Relaxed point defects in SeSMg2 (R-3m)

Each is one defect in a periodic cell, named by the atoms that it adds and removes. Nearby atoms may have rearranged, and its site needn't be the most stable one. Unless it was free, the lattice is the bulk crystal's, which may come from another functional.

Mg in place of one Se atom (Mg25S12Se11, charge +1, atomic moments summing to 0.3 μB), loosely relaxed in r2SCAN+rVV10:
48
Lattice="-7.528 2.1731 -6.1488 -1.882 -7.606 -6.1488 -9.4099 1.0866 6.1488" pbc="T T T"
S -9.413 -3.218 -9.127
Mg -9.426 -5.446 -7.712
Mg -5.609 -5.448 -7.725
Mg -11.291 -2.145 -7.704
Mg -7.521 -2.133 -7.71
Mg -18.787 -4.348 -6.152
Se -7.509 -4.344 -6.171
Se -15.217 -4.352 -6.142
Se -11.32 -4.309 -6.147
Se -9.336 -0.962 -6.133
Se -5.687 -1.018 -6.145
Mg -7.49 -6.514 -4.595
Mg -13.217 -3.253 -4.59
Mg -9.389 -3.25 -4.597
Mg -5.662 -3.278 -4.589
Mg -11.256 0.033 -4.573
Mg -3.82 -6.455 -4.333
Mg -16.869 -3.176 -4.31
Mg -7.534 -0.15 -4.312
S -9.409 -5.422 -3.153
S -13.171 -5.424 -3.115
S -3.814 -2.198 -3.118
S -11.287 -2.107 -3.128
S -13.133 1.07 -3.124
S -5.684 -5.422 -3.032
S -7.535 -2.242 -3.025
S -15.005 -2.145 -3.027
S -9.412 1.074 -3.001
S -5.653 1.074 -3.036
Mg -11.295 -4.197 -1.84
Mg -1.946 -1.164 -1.823
Mg -14.993 2.095 -1.837
Mg -7.566 -4.384 -1.582
Mg -13.158 -1.069 -1.56
Mg -9.434 -1.1 -1.555
Mg -5.609 -1.096 -1.562
Mg -11.332 2.167 -1.56
Se -9.491 -3.391 -0.017
Se -13.139 -3.327 -0.007
Se -5.648 -3.262 -0.003
Se -11.311 -0.002 0.018
Se -7.507 -0.041 -0.003
Se -3.617 0.002 -0.01
Mg -7.533 -2.206 1.549
Mg -11.305 -2.213 1.561
Mg -13.214 1.097 1.574
Mg -9.397 1.097 1.562
S -9.41 -1.132 2.975

Mg in place of one Se atom (Mg25S12Se11, charge -1, atomic moments summing to 0.3 μB), relaxed in r2SCAN+rVV10:
48
Lattice="-7.528 2.1731 -6.1488 -1.882 -7.606 -6.1488 -9.4099 1.0866 6.1488" pbc="T T T"
S -9.411 -3.167 -9.049
Mg -5.581 -5.461 -7.695
Mg -9.424 -5.444 -7.693
Mg -11.262 -2.111 -7.687
Mg -7.517 -2.104 -7.696
Se -15.196 -4.333 -6.198
Se -11.316 -4.307 -6.153
Se -7.499 -4.331 -6.17
Se -3.766 -4.346 -6.149
Se -9.356 -0.964 -6.1
Mg -7.466 -6.516 -4.603
Mg -13.245 -3.256 -4.614
Mg -9.376 -3.211 -4.602
Mg -5.627 -3.249 -4.582
Mg -11.261 0.018 -4.505
Mg -3.685 -6.504 -4.358
Mg -7.475 0.058 -4.358
Mg -17.016 -3.305 -4.317
S -13.258 -5.386 -3.249
S -9.365 -5.407 -3.238
S -5.637 -5.432 -3.06
S -15.066 -2.181 -3.08
S -11.3 -2.181 -3.094
S -7.522 -2.168 -3.058
S -3.756 -2.171 -3.071
S -13.185 1.085 -3.093
S -5.564 1.038 -2.903
S -9.456 1.057 -2.914
Mg -11.346 -4.406 -1.795
Mg -1.805 -1.044 -1.834
Mg -15.137 2.154 -1.793
Mg -7.561 -4.368 -1.647
Mg -13.196 -1.1 -1.57
Mg -11.355 2.168 -1.55
Mg -9.445 -1.138 -1.549
Mg -5.576 -1.092 -1.54
Se -9.465 -3.385 -0.051
Se -5.647 -3.26 -0.002
Se -15.055 -0.002 -0.002
Se -11.323 -0.017 0.016
Se -7.504 -0.044 0.002
Se -3.626 -0.018 0.046
Mg -11.303 -2.244 1.544
Mg -7.56 -2.24 1.537
Mg -13.241 1.111 1.544
Mg -9.398 1.094 1.541
S -9.411 -1.182 2.898
Mg -9.41 1.087 6.147

One Se vacancy (Mg50S25Se24, charge +2), relaxed in r2SCAN+rVV10:
99
Lattice="-9.4099 -5.4328 6.1488 0 10.8657 6.1488 -9.4099 5.4328 -6.1488" pbc="T T T"
S -11.253 4.366 -3.138
S -7.566 4.366 -3.137
S -9.41 7.559 -3.137
Mg -15.046 2.177 -1.596
Mg -11.306 2.161 -1.575
Mg -7.514 2.161 -1.575
Mg -3.773 2.177 -1.596
Mg -13.189 5.424 -1.575
Mg -9.41 5.43 -1.6
Mg -5.63 5.423 -1.575
Mg -11.294 8.707 -1.575
Mg -7.526 8.707 -1.575
Mg -9.41 11.939 -1.596
Se -15.153 -0.002 0.001
Se -11.31 -0.002 0.001
Se -16.986 3.173 0.001
Se -1.833 3.173 0.001
Se -13.178 3.255 -0.003
Se -9.41 3.263 -0.022
Se -5.641 3.255 -0.002
Se -15.065 6.501 0.001
Se -11.286 6.514 -0.022
Se -7.533 6.514 -0.021
Se -3.754 6.501 0.001
Se -13.164 9.793 0.001
Se -9.41 9.782 -0.003
Se -5.655 9.793 0.001
Se -11.243 13.121 0.001
Se -7.577 13.121 0.001
Mg -13.154 1.089 1.602
Mg -9.41 1.128 1.578
Mg -5.665 1.088 1.603
Mg -11.287 4.347 1.602
Mg -7.532 4.346 1.602
Mg -15.042 4.358 1.603
Mg -3.777 4.359 1.603
Mg -13.135 7.582 1.578
Mg -9.41 7.599 1.602
Mg -5.684 7.582 1.578
Mg -11.298 10.845 1.603
Mg -7.522 10.844 1.603
Mg -2.046 1.179 1.75
Mg -9.41 13.933 1.75
Mg -16.773 1.179 1.75
S -9.41 -1.029 3.034
S -15.004 8.66 3.034
S -3.816 8.66 3.034
S -13.173 -1.088 3.076
S -5.647 -1.088 3.076
S -15.003 2.201 3.117
S -11.287 2.18 3.075
S -7.532 2.18 3.075
S -3.816 2.201 3.116
S -16.936 5.431 3.075
S -13.163 5.43 3.075
S -9.41 5.431 3.075
S -5.656 5.431 3.075
S -1.883 5.431 3.075
S -11.287 8.681 3.075
S -7.532 8.681 3.075
S -13.173 11.949 3.075
S -9.41 11.89 3.116
S -5.646 11.949 3.075
Mg -9.41 -3.072 4.4
Mg -16.773 9.682 4.4
Mg -2.046 9.682 4.4
Mg -11.297 0.017 4.548
Mg -7.522 0.017 4.548
Mg -9.41 3.262 4.548
Mg -15.042 6.502 4.547
Mg -11.287 6.515 4.548
Mg -7.532 6.514 4.549
Mg -3.777 6.503 4.548
Mg -13.154 9.773 4.548
Mg -5.665 9.773 4.548
Mg -13.135 3.279 4.573
Mg -5.684 3.279 4.573
Mg -9.41 9.733 4.572
Se -7.51 10.863 6.15
Se -3.666 10.863 6.15
Se -9.41 1.079 6.153
Se -11.286 4.347 6.172
Se -7.533 4.347 6.172
Se -13.179 7.606 6.152
Se -9.41 7.597 6.172
Se -5.641 7.606 6.153
Mg -9.41 -1.078 7.746
Mg -11.293 2.154 7.725
Mg -7.526 2.154 7.725
Mg -13.189 5.438 7.725
Mg -5.63 5.438 7.725
Mg -15.046 8.685 7.746
Mg -11.306 8.7 7.725
Mg -7.514 8.7 7.726
Mg -3.774 8.685 7.746
Mg -9.41 5.431 7.75
S -9.41 3.303 9.287
S -11.253 6.495 9.287
S -7.566 6.495 9.288

One S vacancy (Mg50S24Se25, charge +2), relaxed in r2SCAN+rVV10:
99
Lattice="-9.4099 -5.4328 6.1488 0 10.8657 6.1488 -9.4099 5.4328 -6.1488" pbc="T T T"
S -11.282 4.352 -3.038
S -7.538 4.352 -3.038
S -9.41 7.595 -3.038
Mg -15.109 2.143 -1.632
Mg -3.711 2.143 -1.633
Mg -11.289 2.163 -1.597
Mg -7.53 2.164 -1.597
Mg -13.181 5.441 -1.597
Mg -9.41 5.433 -1.577
Mg -5.639 5.44 -1.596
Mg -11.301 8.695 -1.596
Mg -7.518 8.695 -1.596
Mg -9.41 12.013 -1.633
Se -13.252 3.214 -0.057
Se -5.568 3.213 -0.056
Se -9.41 9.871 -0.055
Se -15.075 0 0
Se -11.294 0 -0.001
Se -7.525 0 -0.001
Se -3.745 0 -0.001
Se 0 0 0
Se -1.872 3.243 0
Se -3.763 6.518 -0.001
Se -5.646 9.78 0
Se -7.537 13.056 -0.001
Se -9.41 3.307 0.099
Se -11.252 6.497 0.097
Se -7.569 6.496 0.099
Mg -11.511 4.22 1.458
Mg -7.308 4.219 1.459
Mg -9.411 7.86 1.459
Mg -16.945 1.083 1.596
Mg -13.197 1.055 1.591
Mg -9.41 1.072 1.593
Mg -5.622 1.054 1.591
Mg -1.875 1.083 1.596
Mg -15.094 4.342 1.591
Mg -3.725 4.343 1.591
Mg -13.186 7.613 1.593
Mg -5.633 7.614 1.594
Mg -11.308 10.903 1.591
Mg -7.511 10.901 1.591
Mg -9.41 14.133 1.596
S -13.168 -1.077 3.074
S -9.41 -1.093 3.06
S -5.651 -1.077 3.074
S -15.062 2.169 3.088
S -11.266 2.218 3.073
S -7.554 2.219 3.074
S -3.758 2.17 3.088
S -16.927 5.433 3.074
S -13.122 5.433 3.073
S -5.698 5.433 3.075
S -1.893 5.433 3.074
S -11.265 8.648 3.074
S -7.554 8.648 3.075
S -15.061 8.696 3.06
S -3.757 8.697 3.06
S -13.168 11.943 3.074
S -5.651 11.943 3.074
S -9.41 11.959 3.088
Mg -9.41 -3.267 4.552
Mg -11.308 -0.035 4.557
Mg -7.512 -0.037 4.557
Mg -13.186 3.252 4.554
Mg -5.633 3.253 4.555
Mg -15.095 6.523 4.557
Mg -3.725 6.524 4.557
Mg -16.944 9.783 4.552
Mg -13.198 9.812 4.557
Mg -9.409 9.793 4.554
Mg -5.622 9.811 4.556
Mg -1.875 9.784 4.552
Mg -9.409 3.006 4.689
Mg -11.511 6.647 4.688
Mg -7.308 6.646 4.69
Se -11.251 4.37 6.048
Se -9.41 7.559 6.049
Se -7.537 -2.19 6.149
Se -5.647 1.085 6.148
Se -3.762 4.349 6.149
Se -7.567 4.37 6.051
Se -1.872 7.623 6.148
Se -9.409 0.995 6.203
Se -13.252 7.653 6.203
Se -5.567 7.652 6.205
Mg -11.301 2.171 7.743
Mg -7.518 2.171 7.744
Mg -13.18 5.426 7.744
Mg -9.41 5.433 7.725
Mg -5.639 5.426 7.744
Mg -11.289 8.702 7.745
Mg -7.531 8.703 7.744
Mg -9.41 -1.147 7.78
Mg -15.108 8.723 7.78
Mg -3.711 8.723 7.78
S -9.41 3.271 9.186
S -11.282 6.514 9.186
S -7.537 6.514 9.186

One Mg vacancy (Mg49S25Se25, charge -2), relaxed in r2SCAN+rVV10:
99
Lattice="-9.4099 -5.4328 6.1488 0 10.8657 6.1488 -9.4099 5.4328 -6.1488" pbc="T T T"
S -11.382 4.295 -3.133
S -7.43 4.295 -3.133
S -9.406 7.717 -3.133
Mg -15.046 2.179 -1.6
Mg -3.766 2.179 -1.6
Mg -11.248 2.259 -1.588
Mg -7.565 2.259 -1.589
Mg -13.079 5.429 -1.589
Mg -5.735 5.43 -1.589
Mg -11.237 8.618 -1.589
Mg -7.576 8.618 -1.589
Mg -9.406 11.948 -1.6
Se -15.056 0.016 -0.013
Se -11.297 0.005 -0.004
Se -7.516 0.005 -0.005
Se -3.757 0.017 -0.013
Se -9.406 3.227 0.047
Se -16.924 3.252 -0.013
Se -13.183 3.256 0.013
Se -5.629 3.256 0.013
Se -11.32 6.54 0.046
Se -7.493 6.54 0.046
Se -9.406 9.796 0.013
Se -11.275 13.037 -0.013
Mg -11.252 4.37 1.54
Mg -7.56 4.37 1.539
Mg -9.406 7.567 1.538
Mg -13.173 1.083 1.602
Mg -9.406 1.129 1.575
Mg -5.64 1.083 1.602
Mg -15.059 4.349 1.602
Mg -3.753 4.349 1.602
Mg -13.136 7.589 1.575
Mg -5.676 7.589 1.575
Mg -11.292 10.874 1.602
Mg -7.52 10.874 1.602
Mg -16.985 1.06 1.68
Mg -1.827 1.06 1.682
Mg -9.406 14.187 1.682
S -13.155 -1.082 3.075
S -9.406 -1.075 3.069
S -5.658 -1.082 3.075
S -15.051 2.176 3.074
S -11.301 2.18 3.093
S -7.512 2.18 3.092
S -3.762 2.176 3.074
S -16.925 5.447 3.075
S -13.174 5.423 3.093
S -9.406 5.436 3.103
S -5.639 5.422 3.092
S -1.888 5.448 3.076
S -15.044 8.691 3.069
S -11.278 8.704 3.093
S -7.534 8.704 3.092
S -3.768 8.691 3.069
S -13.177 11.941 3.075
S -5.636 11.941 3.076
S -9.406 11.954 3.074
Mg -9.406 3.257 4.546
Mg -11.293 6.524 4.546
Mg -7.52 6.525 4.546
Mg -9.407 -3.249 4.561
Mg -11.299 -0.002 4.553
Mg -7.514 -0.001 4.553
Mg -13.18 3.257 4.556
Mg -5.633 3.257 4.556
Mg -15.061 6.515 4.553
Mg -3.752 6.515 4.553
Mg -16.927 9.777 4.561
Mg -13.168 9.792 4.553
Mg -9.406 9.793 4.556
Mg -5.644 9.792 4.553
Mg -1.886 9.777 4.562
Se -11.298 -2.181 6.136
Se -13.167 1.081 6.144
Se -5.646 1.081 6.144
Se -15.058 4.355 6.144
Se -3.755 4.356 6.144
Se -16.948 7.605 6.136
Se -9.406 1.086 6.153
Se -11.289 4.348 6.157
Se -7.524 4.348 6.157
Se -13.173 7.61 6.153
Se -9.407 7.61 6.157
Se -5.64 7.61 6.153
Mg -9.406 -1.098 7.746
Mg -11.3 2.164 7.747
Mg -7.513 2.164 7.747
Mg -13.186 5.432 7.747
Mg -9.406 5.436 7.749
Mg -5.627 5.431 7.747
Mg -15.065 8.702 7.746
Mg -11.293 8.711 7.747
Mg -7.52 8.711 7.746
Mg -3.748 8.703 7.746
S -9.407 3.267 9.219
S -11.285 6.519 9.219
S -7.528 6.52 9.219
Se -9.406 5.435 12.29
